Relaxed structures from a DFT study of atomic Al adsorbed on Al/Sc-terminated Al3Sc(111) precovered with 9.5 C per nm²

They can include metastable forms and reference structures, such as a clean host or a free molecule. Learned potentials proposed many of the starting structures, and made any amorphous part.

A slab (Al48C11Sc16), relaxed in rev-vdW-DF2 with the first 32 atoms held:
75
Lattice="11.5808 0 0 -5.7904 10.0292 0 0 0 22.5" pbc="T T F"
Sc 0 0 6
Al 2.895 0 6
Sc 5.79 0 6
Al 8.686 0 6
Al -1.448 2.507 6
Al 1.448 2.507 6
Al 4.343 2.507 6
Al 7.238 2.507 6
Sc -2.895 5.015 6
Al 0 5.015 6
Sc 2.895 5.015 6
Al 5.79 5.015 6
Al -4.343 7.522 6
Al -1.448 7.522 6
Al 1.448 7.522 6
Al 4.343 7.522 6
Al 1.448 0.836 8.364
Al 4.343 0.836 8.364
Al 7.238 0.836 8.364
Al 10.133 0.836 8.364
Sc 0 3.343 8.364
Al 2.895 3.343 8.364
Sc 5.79 3.343 8.364
Al 8.686 3.343 8.364
Al -1.448 5.85 8.364
Al 1.448 5.85 8.364
Al 4.343 5.85 8.364
Al 7.238 5.85 8.364
Sc -2.895 8.358 8.364
Al 0 8.358 8.364
Sc 2.895 8.358 8.364
Al 5.79 8.358 8.364
Al 2.931 6.715 10.532
Al 5.684 1.672 10.578
Al 1.603 4.2 10.691
Sc 0.122 6.647 10.744
Al -2.885 6.705 10.712
Al -4.441 9.143 10.74
Al -1.396 9.15 10.733
Al 1.327 9.321 10.667
Sc 8.693 1.604 10.811
Al 0.077 1.734 10.804
Al 4.349 4.129 10.844
Al -1.544 4.192 10.825
Al 7.187 4.164 10.821
Sc 2.905 1.521 10.867
Al 4.32 9.124 10.969
Sc 5.749 6.623 11.215
C -1.482 5.847 12.004
C 10.385 0.817 12.073
C 8.482 3.409 12.212
C 3.738 7.539 12.181
C 7.409 0.132 12.678
Al 1.918 8.199 12.918
Al 1.797 2.945 12.967
Al -3.022 9.317 12.982
Sc 2.817 5.625 13.056
Sc 5.165 0.666 13.229
Al 9.956 2.563 13.222
Al -0.009 4.936 13.179
Al -0.945 7.39 13.248
Al 5.578 4.504 13.337
Sc 8.298 5.632 13.299
C 2.885 1.268 13.411
Al 7.467 2.104 13.422
C 0.892 6.672 13.45
Sc 0.447 0.753 13.585
Al 9.216 0.175 13.656
C 0.083 3.087 13.83
C 6.171 6.327 13.778
Al 4.84 7.845 13.773
C 5.731 2.636 13.966
C -2.592 7.732 14.123
Al 3.857 2.794 14.351
Al -4.397 7.817 14.681

A slab (Al48C11Sc16), relaxed in rev-vdW-DF2 with the first 32 atoms held:
75
Lattice="11.5808 0 0 -5.7904 10.0292 0 0 0 22.5" pbc="T T F"
Sc 0 0 6
Al 2.895 0 6
Sc 5.79 0 6
Al 8.686 0 6
Al -1.448 2.507 6
Al 1.448 2.507 6
Al 4.343 2.507 6
Al 7.238 2.507 6
Sc -2.895 5.015 6
Al 0 5.015 6
Sc 2.895 5.015 6
Al 5.79 5.015 6
Al -4.343 7.522 6
Al -1.448 7.522 6
Al 1.448 7.522 6
Al 4.343 7.522 6
Al 1.448 0.836 8.364
Al 4.343 0.836 8.364
Al 7.238 0.836 8.364
Al 10.133 0.836 8.364
Sc 0 3.343 8.364
Al 2.895 3.343 8.364
Sc 5.79 3.343 8.364
Al 8.686 3.343 8.364
Al -1.448 5.85 8.364
Al 1.448 5.85 8.364
Al 4.343 5.85 8.364
Al 7.238 5.85 8.364
Sc -2.895 8.358 8.364
Al 0 8.358 8.364
Sc 2.895 8.358 8.364
Al 5.79 8.358 8.364
Al 5.742 1.647 10.673
Sc 8.651 1.667 10.696
Al 1.542 4.226 10.727
Al 7.173 4.212 10.731
Al -2.891 6.755 10.695
Al 2.925 6.795 10.725
Al -4.402 9.192 10.724
Al 0.009 1.737 10.815
Al 4.317 4.155 10.767
Sc 0.041 6.65 10.767
Al -1.418 9.188 10.758
Al 4.423 9.2 10.751
Sc 2.879 1.586 10.918
Al -1.538 4.243 10.865
Sc 5.793 6.639 10.924
Al 1.38 9.149 10.854
C 7.04 0.77 12.021
C -1.549 5.943 12.039
C 10.246 0.784 12.065
C 8.494 3.536 12.11
Al 1.758 3.116 13.044
Al -3.05 9.422 13.004
Al 8.635 0.137 13.193
Al 9.817 2.482 13.19
Al 5.281 4.633 13.213
Sc 8.088 5.704 13.219
Al 4.713 8.006 13.182
Sc 5.184 0.712 13.319
Al 7.323 2.405 13.262
Al -0.224 4.951 13.349
C 5.942 6.444 13.428
Al -1.131 7.44 13.403
C 2.789 1.359 13.474
Sc 2.487 6.17 13.509
Sc 0.419 0.86 13.569
C -0.049 3.045 13.771
C 2.923 8.312 13.767
C 5.623 2.832 13.979
C -2.899 7.74 14.043
C 0.497 6.561 14.082
Al 1.095 8.383 14.446
Al 3.781 2.828 14.457
Al 6.852 7.915 14.46

A slab (Al48C11Sc16), relaxed in rev-vdW-DF2 with the first 32 atoms held:
75
Lattice="11.5808 0 0 -5.7904 10.0292 0 0 0 22.5" pbc="T T F"
Sc 0 0 6
Al 2.895 0 6
Sc 5.79 0 6
Al 8.686 0 6
Al -1.448 2.507 6
Al 1.448 2.507 6
Al 4.343 2.507 6
Al 7.238 2.507 6
Sc -2.895 5.015 6
Al 0 5.015 6
Sc 2.895 5.015 6
Al 5.79 5.015 6
Al -4.343 7.522 6
Al -1.448 7.522 6
Al 1.448 7.522 6
Al 4.343 7.522 6
Al 1.448 0.836 8.364
Al 4.343 0.836 8.364
Al 7.238 0.836 8.364
Al 10.133 0.836 8.364
Sc 0 3.343 8.364
Al 2.895 3.343 8.364
Sc 5.79 3.343 8.364
Al 8.686 3.343 8.364
Al -1.448 5.85 8.364
Al 1.448 5.85 8.364
Al 4.343 5.85 8.364
Al 7.238 5.85 8.364
Sc -2.895 8.358 8.364
Al 0 8.358 8.364
Sc 2.895 8.358 8.364
Al 5.79 8.358 8.364
Al 7.158 4.165 10.563
Al 2.936 6.791 10.617
Al -1.346 9.193 10.647
Al 1.348 9.26 10.613
Al 0.02 1.696 10.703
Al 5.778 1.707 10.662
Al 4.287 4.259 10.697
Sc 2.913 1.598 10.836
Sc 8.674 1.637 10.81
Al -1.538 4.175 10.785
Al 1.517 4.179 10.783
Al -4.378 9.134 10.76
Sc 0.071 6.649 10.891
Al -2.872 6.669 10.902
Al 4.333 9.12 10.912
Sc 5.798 6.648 11.392
C 10.4 0.782 12.039
C -1.637 5.658 12.209
C 3.773 7.633 12.438
Al 4.403 2.842 12.884
Al -2.639 9.615 12.852
Al 10.056 2.468 13.113
Sc 8.098 4.687 13.111
Sc 2.796 5.679 13.075
Al 1.805 8.214 13.051
C 2.949 1.5 13.185
Al 0.011 4.823 13.187
Sc 5.757 0.496 13.334
Sc 0.703 0.791 13.425
C 0.794 6.616 13.457
Al -1.123 7.156 13.506
Al 4.004 9.616 13.547
C 6.621 6.183 13.6
C 6.167 2.816 13.817
Al 2.045 3.102 13.794
C 2.037 10.027 13.802
C 0.145 2.984 13.85
Al 4.956 7.222 14.108
Al 5.498 4.679 14.235
Al 7.835 1.911 14.257
Al -4.181 7.927 14.261
C -2.304 8.405 14.289
C 5.703 9.011 14.402

A slab (Al48C11Sc16), relaxed in rev-vdW-DF2 with the first 32 atoms held:
75
Lattice="11.5808 0 0 -5.7904 10.0292 0 0 0 22.5" pbc="T T F"
Sc 0 0 6
Al 2.895 0 6
Sc 5.79 0 6
Al 8.686 0 6
Al -1.448 2.507 6
Al 1.448 2.507 6
Al 4.343 2.507 6
Al 7.238 2.507 6
Sc -2.895 5.015 6
Al 0 5.015 6
Sc 2.895 5.015 6
Al 5.79 5.015 6
Al -4.343 7.522 6
Al -1.448 7.522 6
Al 1.448 7.522 6
Al 4.343 7.522 6
Al 1.448 0.836 8.364
Al 4.343 0.836 8.364
Al 7.238 0.836 8.364
Al 10.133 0.836 8.364
Sc 0 3.343 8.364
Al 2.895 3.343 8.364
Sc 5.79 3.343 8.364
Al 8.686 3.343 8.364
Al -1.448 5.85 8.364
Al 1.448 5.85 8.364
Al 4.343 5.85 8.364
Al 7.238 5.85 8.364
Sc -2.895 8.358 8.364
Al 0 8.358 8.364
Sc 2.895 8.358 8.364
Al 5.79 8.358 8.364
Al 5.734 1.675 10.583
Al 2.885 6.769 10.584
Al 1.326 9.271 10.579
Al 1.505 4.181 10.722
Al -2.915 6.704 10.651
Al -4.421 9.122 10.724
Sc 8.701 1.611 10.766
Al 0.105 1.654 10.754
Al 4.316 4.159 10.813
Al 7.227 4.152 10.827
Sc 0.044 6.63 10.788
Al -1.389 9.11 10.763
Sc 2.926 1.532 10.871
Al -1.544 4.252 10.863
Al 4.343 9.111 10.868
Sc 5.715 6.633 11.323
C 10.435 0.765 12.037
C 8.539 3.409 12.254
C 3.658 7.62 12.352
Al 1.71 8.216 12.928
Al -2.924 9.373 12.933
Al 10.106 2.494 13.021
Al 1.8 2.938 13.026
Sc 2.65 5.609 13.01
Sc 5.382 0.605 13.172
C 7.663 0.115 13.285
Al 5.511 4.446 13.305
Al -0.102 4.859 13.254
Sc 8.327 5.605 13.28
Al -1.024 7.513 13.286
C 0.712 6.625 13.372
Al 3.831 9.657 13.44
C 2.87 1.253 13.457
Al 7.557 2.102 13.526
C 6.286 6.181 13.582
Sc 0.536 0.751 13.768
C 5.776 2.616 13.931
C 0.087 3.023 13.95
C -2.741 7.717 14.046
Al 4.64 7.19 14.078
Al 3.906 2.7 14.345
Al 6.982 7.856 14.414
C 5.377 8.973 14.544

A slab (Al49C11Sc16), relaxed in rev-vdW-DF2 with the first 32 atoms held:
76
Lattice="11.5808 0 0 -5.7904 10.0292 0 0 0 22.5" pbc="T T F"
Sc 0 0 6
Al 2.895 0 6
Sc 5.79 0 6
Al 8.686 0 6
Al -1.448 2.507 6
Al 1.448 2.507 6
Al 4.343 2.507 6
Al 7.238 2.507 6
Sc -2.895 5.015 6
Al 0 5.015 6
Sc 2.895 5.015 6
Al 5.79 5.015 6
Al -4.343 7.522 6
Al -1.448 7.522 6
Al 1.448 7.522 6
Al 4.343 7.522 6
Al 1.448 0.836 8.364
Al 4.343 0.836 8.364
Al 7.238 0.836 8.364
Al 10.133 0.836 8.364
Sc 0 3.343 8.364
Al 2.895 3.343 8.364
Sc 5.79 3.343 8.364
Al 8.686 3.343 8.364
Al -1.448 5.85 8.364
Al 1.448 5.85 8.364
Al 4.343 5.85 8.364
Al 7.238 5.85 8.364
Sc -2.895 8.358 8.364
Al 0 8.358 8.364
Sc 2.895 8.358 8.364
Al 5.79 8.358 8.364
Al 5.688 1.702 10.606
Al 2.93 6.726 10.566
Al -4.529 9.152 10.649
Al -1.348 9.2 10.617
Al 1.579 4.211 10.724
Al 1.32 9.306 10.695
Sc 8.727 1.541 10.772
Sc 2.893 1.556 10.813
Al 0.079 1.748 10.783
Al 7.191 4.113 10.766
Al -2.872 6.734 10.772
Sc 0.104 6.661 10.806
Al 4.349 4.124 10.881
Al -1.54 4.224 10.853
Al 4.334 9.069 10.976
Sc 5.786 6.586 11.204
C 10.437 0.776 12.046
C 8.528 3.311 12.122
C -1.54 5.897 12.162
C 3.793 7.503 12.264
Al -3.009 9.444 12.621
C 7.468 0.079 12.718
Al 1.916 8.155 12.907
Al 1.883 2.993 13.04
Sc 2.819 5.626 13.082
Sc 5.19 0.569 13.224
Al 9.996 2.503 13.194
Al 0.008 4.917 13.216
Sc 8.277 5.219 13.204
C 2.845 1.298 13.335
Al 7.489 2.042 13.383
Al 5.517 4.552 13.434
Al -0.917 7.362 13.428
C 0.908 6.649 13.526
Al 9.301 0.098 13.617
Sc 0.477 0.763 13.63
C 0.109 3.058 13.825
C 6.421 6.353 13.798
Al 5.025 7.806 13.786
C 5.753 2.623 13.875
C -2.152 8.579 14.227
Al -4.055 7.914 14.427
Al 3.936 2.675 14.599
Al 2.966 0.229 15.224

A slab (Al49C11Sc16), relaxed in rev-vdW-DF2 with the first 32 atoms held:
76
Lattice="11.5808 0 0 -5.7904 10.0292 0 0 0 22.5" pbc="T T F"
Sc 0 0 6
Al 2.895 0 6
Sc 5.79 0 6
Al 8.686 0 6
Al -1.448 2.507 6
Al 1.448 2.507 6
Al 4.343 2.507 6
Al 7.238 2.507 6
Sc -2.895 5.015 6
Al 0 5.015 6
Sc 2.895 5.015 6
Al 5.79 5.015 6
Al -4.343 7.522 6
Al -1.448 7.522 6
Al 1.448 7.522 6
Al 4.343 7.522 6
Al 1.448 0.836 8.364
Al 4.343 0.836 8.364
Al 7.238 0.836 8.364
Al 10.133 0.836 8.364
Sc 0 3.343 8.364
Al 2.895 3.343 8.364
Sc 5.79 3.343 8.364
Al 8.686 3.343 8.364
Al -1.448 5.85 8.364
Al 1.448 5.85 8.364
Al 4.343 5.85 8.364
Al 7.238 5.85 8.364
Sc -2.895 8.358 8.364
Al 0 8.358 8.364
Sc 2.895 8.358 8.364
Al 5.79 8.358 8.364
Sc 8.639 1.646 10.739
Sc 2.923 1.687 10.705
Al 4.37 4.203 10.742
Sc 0.047 6.695 10.678
Al 2.948 6.673 10.748
Sc 5.776 6.673 10.726
Al 5.811 1.656 10.763
Al 1.531 4.212 10.806
Al -2.917 6.641 10.832
Al -1.388 9.216 10.8
Al 1.447 9.228 10.777
Al -0.021 1.664 10.914
Al -1.477 4.149 10.862
Al -4.388 9.207 10.89
Al 7.163 4.153 10.956
Al 4.307 9.162 10.954
C 4.447 0.835 12.001
C 2.991 3.422 12
C -1.436 5.819 12.02
C 1.559 5.864 11.995
C 0.064 8.422 12.025
C 10.117 0.832 12.127
C 1.438 0.867 12.136
C 8.646 3.327 12.08
C 7.236 5.837 12.108
C 5.779 8.363 12.156
Al 4.453 2.557 13.133
Al 1.521 7.538 13.115
Al 2.977 0.175 13.194
Al 0.083 5.028 13.23
Al -1.275 7.455 13.152
Al 8.651 0.09 13.291
Al 10.084 2.515 13.312
Al 1.554 2.592 13.255
Al 7.183 7.464 13.259
Sc 5.9 0.059 13.409
Al 7.247 2.538 13.391
Sc -2.852 4.976 13.436
Al 5.848 5.032 13.434
Sc 2.972 5.051 13.399
Al 4.429 7.453 13.354
Sc 11.534 0.032 13.496
C -2.806 8.393 13.819
Al 2.824 8.345 15.268

A slab (Al49C11Sc16), relaxed in rev-vdW-DF2 with the first 32 atoms held:
76
Lattice="11.5808 0 0 -5.7904 10.0292 0 0 0 22.5" pbc="T T F"
Sc 0 0 6
Al 2.895 0 6
Sc 5.79 0 6
Al 8.686 0 6
Al -1.448 2.507 6
Al 1.448 2.507 6
Al 4.343 2.507 6
Al 7.238 2.507 6
Sc -2.895 5.015 6
Al 0 5.015 6
Sc 2.895 5.015 6
Al 5.79 5.015 6
Al -4.343 7.522 6
Al -1.448 7.522 6
Al 1.448 7.522 6
Al 4.343 7.522 6
Al 1.448 0.836 8.364
Al 4.343 0.836 8.364
Al 7.238 0.836 8.364
Al 10.133 0.836 8.364
Sc 0 3.343 8.364
Al 2.895 3.343 8.364
Sc 5.79 3.343 8.364
Al 8.686 3.343 8.364
Al -1.448 5.85 8.364
Al 1.448 5.85 8.364
Al 4.343 5.85 8.364
Al 7.238 5.85 8.364
Sc -2.895 8.358 8.364
Al 0 8.358 8.364
Sc 2.895 8.358 8.364
Al 5.79 8.358 8.364
Al -0.094 1.413 10.63
Al 4.272 4.132 10.609
Al 1.606 4.41 10.609
Sc 8.593 1.638 10.675
Sc 0.069 6.867 10.692
Al -1.391 4.225 10.763
Al 7.285 4.174 10.768
Al -2.863 6.725 10.798
Al 2.953 6.766 10.752
Al -4.355 9.13 10.816
Al 1.275 9.302 10.789
Sc 5.768 6.529 10.858
Al 4.416 9.037 10.9
Al -1.571 9.335 10.862
Al 5.557 1.792 11.087
Sc 2.584 1.808 11.321
C 0.307 3.184 11.44
C 8.78 3.388 11.924
C -1.38 5.888 11.943
C 10.139 0.714 11.986
C 1.634 5.908 11.988
C 7.063 0.856 12.082
C 5.927 8.296 12.177
C 4.253 2.976 12.338
Al -1.237 2.512 12.875
Al 0.185 4.873 12.898
Al 8.654 0.008 13.133
Al 5.762 4.146 13.053
Sc 3.183 4.873 13.197
Al 7.59 2.429 13.291
Sc -2.856 5.114 13.312
Al 1.502 7.43 13.294
Al 4.239 7.566 13.344
Sc 0.051 0.018 13.441
Al -1.18 7.315 13.369
C 2.014 0.988 13.522
Al 6.72 7.049 13.512
Al -2.821 9.29 13.529
Sc 0.113 9.819 13.536
C 5.151 5.862 13.615
Al 3.822 1.804 13.957
C -3.049 7.344 13.952
Al 1.19 2.67 14.102
Al 2.796 8.633 15.304

A slab (Al49C11Sc16), relaxed in rev-vdW-DF2 with the first 32 atoms held:
76
Lattice="11.5808 0 0 -5.7904 10.0292 0 0 0 22.5" pbc="T T F"
Sc 0 0 6
Al 2.895 0 6
Sc 5.79 0 6
Al 8.686 0 6
Al -1.448 2.507 6
Al 1.448 2.507 6
Al 4.343 2.507 6
Al 7.238 2.507 6
Sc -2.895 5.015 6
Al 0 5.015 6
Sc 2.895 5.015 6
Al 5.79 5.015 6
Al -4.343 7.522 6
Al -1.448 7.522 6
Al 1.448 7.522 6
Al 4.343 7.522 6
Al 1.448 0.836 8.364
Al 4.343 0.836 8.364
Al 7.238 0.836 8.364
Al 10.133 0.836 8.364
Sc 0 3.343 8.364
Al 2.895 3.343 8.364
Sc 5.79 3.343 8.364
Al 8.686 3.343 8.364
Al -1.448 5.85 8.364
Al 1.448 5.85 8.364
Al 4.343 5.85 8.364
Al 7.238 5.85 8.364
Sc -2.895 8.358 8.364
Al 0 8.358 8.364
Sc 2.895 8.358 8.364
Al 5.79 8.358 8.364
Al 2.929 6.71 10.532
Al 5.684 1.681 10.58
Al 1.589 4.221 10.673
Al -2.884 6.702 10.718
Sc 0.113 6.672 10.725
Al -1.389 9.147 10.737
Al 1.325 9.329 10.683
Sc 2.898 1.496 10.829
Sc 8.687 1.611 10.846
Al 0.07 1.703 10.762
Al 4.337 4.121 10.841
Al 7.194 4.15 10.848
Al -1.56 4.197 10.816
Al -4.435 9.113 10.753
Al 4.324 9.125 10.996
Sc 5.746 6.611 11.225
C -1.476 5.849 12.009
C 10.387 0.839 12.089
C 3.723 7.531 12.187
C 8.507 3.407 12.27
C 7.415 0.141 12.719
Al 1.772 2.874 12.842
Al 1.91 8.193 12.929
Sc 2.809 5.598 13.036
Al -2.968 9.262 12.985
Al 0.034 4.947 13.076
Sc 5.167 0.671 13.23
Al 9.994 2.546 13.284
Al 5.563 4.486 13.332
Sc 8.3 5.617 13.307
Al -0.931 7.368 13.287
C 2.872 1.226 13.396
Sc 0.474 0.582 13.485
Al 7.459 2.123 13.477
C 0.906 6.66 13.506
Al 9.221 0.17 13.69
C 6.164 6.304 13.784
Al 4.827 7.815 13.779
C 5.692 2.636 14.003
C 0.131 3.136 13.96
C -2.582 7.686 14.161
Al 3.79 2.765 14.383
Al -4.401 7.803 14.658
Al 1.282 3.257 15.589

A slab (Al48C11Sc16), relaxed in rev-vdW-DF2 with the first 32 atoms held:
75
Lattice="11.5808 0 0 -5.7904 10.0292 0 0 0 22.5" pbc="T T F"
Sc 0 0 6
Al 2.895 0 6
Sc 5.79 0 6
Al 8.686 0 6
Al -1.448 2.507 6
Al 1.448 2.507 6
Al 4.343 2.507 6
Al 7.238 2.507 6
Sc -2.895 5.015 6
Al 0 5.015 6
Sc 2.895 5.015 6
Al 5.79 5.015 6
Al -4.343 7.522 6
Al -1.448 7.522 6
Al 1.448 7.522 6
Al 4.343 7.522 6
Al 1.448 0.836 8.364
Al 4.343 0.836 8.364
Al 7.238 0.836 8.364
Al 10.133 0.836 8.364
Sc 0 3.343 8.364
Al 2.895 3.343 8.364
Sc 5.79 3.343 8.364
Al 8.686 3.343 8.364
Al -1.448 5.85 8.364
Al 1.448 5.85 8.364
Al 4.343 5.85 8.364
Al 7.238 5.85 8.364
Sc -2.895 8.358 8.364
Al 0 8.358 8.364
Sc 2.895 8.358 8.364
Al 5.79 8.358 8.364
Al -0.104 1.405 10.63
Al 4.273 4.14 10.607
Al 1.598 4.407 10.595
Sc 8.596 1.645 10.686
Al 2.951 6.767 10.739
Sc 0.059 6.864 10.689
Al -1.408 4.224 10.782
Al 7.287 4.185 10.785
Al -2.861 6.721 10.811
Al -4.345 9.139 10.773
Al -1.574 9.332 10.846
Al 1.32 9.28 10.805
Sc 5.765 6.53 10.875
Al 4.391 9.026 10.933
Al 5.539 1.807 11.052
Sc 2.577 1.811 11.345
C 0.298 3.183 11.432
C 10.112 0.701 12.002
C 7.053 0.867 12.025
C 8.767 3.379 11.968
C -1.369 5.879 11.984
C 1.625 5.921 11.957
C 5.952 8.295 12.127
C 4.243 3.006 12.339
Al -1.236 2.5 12.875
Al 0.21 4.871 12.884
Al 5.752 4.156 13.089
Sc 3.171 4.919 13.186
Al 7.567 2.373 13.301
Sc -2.886 5.129 13.323
Al 1.537 7.48 13.268
Al 2.873 9.97 13.28
Sc 0.081 0.023 13.369
Al -1.182 7.338 13.377
Sc 0.068 9.858 13.421
C 2.033 1.021 13.544
Al 6.7 7.093 13.53
Al 4.22 7.618 13.457
Al -2.825 9.308 13.506
C 5.139 5.894 13.636
C -3.058 7.361 13.94
Al 3.835 1.833 13.965
Al 1.177 2.689 14.099
